Relaxed structures from a DFT study of TiBr adsorbed on Si-terminated C49-TiSi2(021) (axes a < c < b)

They can include metastable forms and reference structures, such as a clean host or a free molecule. Learned potentials proposed many of the starting structures, and made any amorphous part.

A slab (BrSi60Ti31), relaxed in rev-vdW-DF2 with the first 50 atoms held:
92
Lattice="11.7086 0 0 -1.6479 11.592 0 0 0 25" pbc="T T F"
Si 1.822 2.099 6
Si 10.859 4.418 6
Si 8.188 6.736 6
Si 5.517 9.055 6
Si 2.845 11.373 6
Si 8.806 2.053 6.371
Si 6.135 4.371 6.371
Si 3.464 6.689 6.371
Si 0.793 9.008 6.371
Si 9.83 11.326 6.371
Ti 7.108 0.096 7.026
Ti 4.437 2.414 7.026
Ti 1.766 4.732 7.026
Ti -0.906 7.051 7.026
Ti 8.132 9.369 7.026
Ti 11.299 2.226 7.299
Ti 8.627 4.544 7.299
Ti 5.956 6.863 7.299
Ti 3.285 9.181 7.299
Ti 0.614 11.499 7.299
Si 9.6 0.269 7.954
Si 6.929 2.587 7.954
Si 4.258 4.906 7.954
Si 1.586 7.224 7.954
Si -1.085 9.543 7.954
Si 4.876 0.222 8.325
Si 2.205 2.541 8.325
Si -0.466 4.859 8.325
Si 8.571 7.177 8.325
Si 5.9 9.496 8.325
Si 0.732 0.844 9.162
Si 9.77 3.162 9.162
Si 7.098 5.481 9.162
Si 4.427 7.799 9.162
Si 1.756 10.117 9.162
Si 7.717 0.797 9.533
Si 5.045 3.115 9.533
Si 2.374 5.434 9.533
Si -0.297 7.752 9.533
Si 8.74 10.07 9.533
Ti 3.347 1.158 10.188
Ti 0.676 3.477 10.188
Ti 9.713 5.795 10.188
Ti 7.042 8.114 10.188
Ti 4.371 10.432 10.188
Ti 10.209 0.97 10.46
Ti 7.538 3.289 10.46
Ti 4.866 5.607 10.46
Ti 2.195 7.926 10.46
Ti -0.476 10.244 10.46
Si 5.843 1.329 11.124
Si 3.165 3.654 11.124
Si 0.494 5.98 11.13
Si 9.538 8.291 11.136
Si 6.875 10.605 11.13
Si 1.14 1.312 11.511
Si 10.175 3.646 11.516
Si 7.515 5.96 11.531
Si 4.849 8.269 11.516
Si 2.162 10.587 11.511
Si 8.722 1.944 12.319
Si 6.043 4.265 12.326
Si 3.368 6.591 12.319
Si 0.699 8.905 12.332
Si 9.742 11.219 12.332
Si 3.941 1.843 12.74
Si 1.239 4.169 12.784
Si 10.282 6.461 12.807
Si 7.621 8.77 12.807
Si 4.977 11.087 12.784
Ti 11.249 2.182 13.337
Ti 3.249 9.126 13.337
Ti 8.559 4.479 13.375
Ti 5.901 6.786 13.375
Ti 0.581 11.463 13.364
Ti 6.509 2.015 13.55
Ti 3.751 4.41 13.549
Ti 1.114 6.691 13.607
Ti 10.158 9.006 13.615
Ti 7.491 11.318 13.607
Si 1.971 2.432 14.373
Si -0.556 4.766 14.362
Si 8.496 7.091 14.377
Si 5.821 9.394 14.362
Si 3.154 11.568 14.373
Si 8.895 2.134 14.644
Si 3.532 6.788 14.644
Si 6.128 4.363 14.681
Si 0.888 9.112 14.652
Si 9.92 11.435 14.652
Ti 4.281 2.235 15.332
Br 4.635 2.651 17.637

A slab (BrSi60Ti31, net moment 0.6 μB), relaxed in rev-vdW-DF2 with the first 50 atoms held:
92
Lattice="11.7086 0 0 -1.6479 11.592 0 0 0 25" pbc="T T F"
Si 1.822 2.099 6
Si 10.859 4.418 6
Si 8.188 6.736 6
Si 5.517 9.055 6
Si 2.845 11.373 6
Si 8.806 2.053 6.371
Si 6.135 4.371 6.371
Si 3.464 6.689 6.371
Si 0.793 9.008 6.371
Si 9.83 11.326 6.371
Ti 7.108 0.096 7.026
Ti 4.437 2.414 7.026
Ti 1.766 4.732 7.026
Ti -0.906 7.051 7.026
Ti 8.132 9.369 7.026
Ti 11.299 2.226 7.299
Ti 8.627 4.544 7.299
Ti 5.956 6.863 7.299
Ti 3.285 9.181 7.299
Ti 0.614 11.499 7.299
Si 9.6 0.269 7.954
Si 6.929 2.587 7.954
Si 4.258 4.906 7.954
Si 1.586 7.224 7.954
Si -1.085 9.543 7.954
Si 4.876 0.222 8.325
Si 2.205 2.541 8.325
Si -0.466 4.859 8.325
Si 8.571 7.177 8.325
Si 5.9 9.496 8.325
Si 0.732 0.844 9.162
Si 9.77 3.162 9.162
Si 7.098 5.481 9.162
Si 4.427 7.799 9.162
Si 1.756 10.117 9.162
Si 7.717 0.797 9.533
Si 5.045 3.115 9.533
Si 2.374 5.434 9.533
Si -0.297 7.752 9.533
Si 8.74 10.07 9.533
Ti 3.347 1.158 10.188
Ti 0.676 3.477 10.188
Ti 9.713 5.795 10.188
Ti 7.042 8.114 10.188
Ti 4.371 10.432 10.188
Ti 10.209 0.97 10.46
Ti 7.538 3.289 10.46
Ti 4.866 5.607 10.46
Ti 2.195 7.926 10.46
Ti -0.476 10.244 10.46
Si 3.183 3.65 11.142
Si 0.495 5.984 11.142
Si 6.871 10.615 11.138
Si 5.829 1.347 11.151
Si 9.551 8.279 11.151
Si 1.181 1.286 11.484
Si 10.145 3.668 11.484
Si 7.512 5.965 11.52
Si 4.845 8.281 11.515
Si 2.177 10.595 11.52
Si 6.036 4.268 12.327
Si 3.373 6.585 12.327
Si 0.705 8.895 12.327
Si 8.715 1.963 12.366
Si 9.754 11.223 12.366
Si 1.268 4.16 12.723
Si 7.63 8.788 12.804
Si 4.955 11.109 12.804
Si 3.891 1.825 12.878
Si 10.297 6.427 12.878
Ti 11.253 2.174 13.143
Ti 8.567 4.5 13.349
Ti 5.91 6.818 13.344
Ti 3.247 9.129 13.344
Ti 0.579 11.433 13.348
Ti 6.468 2.05 13.614
Ti 3.774 4.369 13.622
Ti 1.123 6.67 13.622
Ti 10.157 9.011 13.614
Ti 7.496 11.335 13.609
Si 4.816 0.126 14.372
Si 1.97 2.508 14.394
Si -0.466 4.622 14.394
Si 8.484 7.105 14.372
Si 5.836 9.422 14.359
Si 6.21 4.467 14.646
Si 3.548 6.787 14.643
Si 0.878 9.095 14.646
Si 8.908 2.175 14.737
Si 9.937 11.444 14.737
Ti 11.306 2.235 15.755
Br 11.323 2.26 18.122
